Relaxed crystal structures

Ti3TaIn2C2 (P3m1), relaxed in r2SCAN:
{"group": "P3m1", "cell": {"a": 3.124, "c": 14.267}, "sites": [["Ti", "1a", 0, 0, 0], ["Ti", "1a", 0, 0, 0.3394], ["Ti", "1b", "1/3", "2/3", 0.4957], ["Ta", "1b", "1/3", "2/3", 0.8351], ["In", "1a", 0, 0, 0.6637], ["In", "1b", "1/3", "2/3", 0.1698], ["C", "1c", "2/3", "1/3", 0.4174], ["C", "1c", "2/3", "1/3", 0.9223]]}

Ti5Hg2C3 (R-3m), relaxed in r2SCAN:
{"group": "R-3m", "cell": {"a": 3.107, "c": 49.537}, "sites": [["Ti", "3a", 0, 0, 0], ["Ti", "6c", 0, 0, 0.1894], ["Ti", "6c", 0, 0, 0.286], ["Hg", "6c", 0, 0, 0.0957], ["C", "3b", 0, 0, 0.5], ["C", "6c", 0, 0, 0.3595]]}

Ti2V2C3 (R-3m), relaxed in PBEsol:
{"group": "R-3m", "cell": {"a": 2.97, "c": 28.15}, "sites": [["Ti", "6c", 0, 0, 0.29], ["V", "6c", 0, 0, 0.1275], ["C", "3a", 0, 0, 0], ["C", "6c", 0, 0, 0.4243]]}
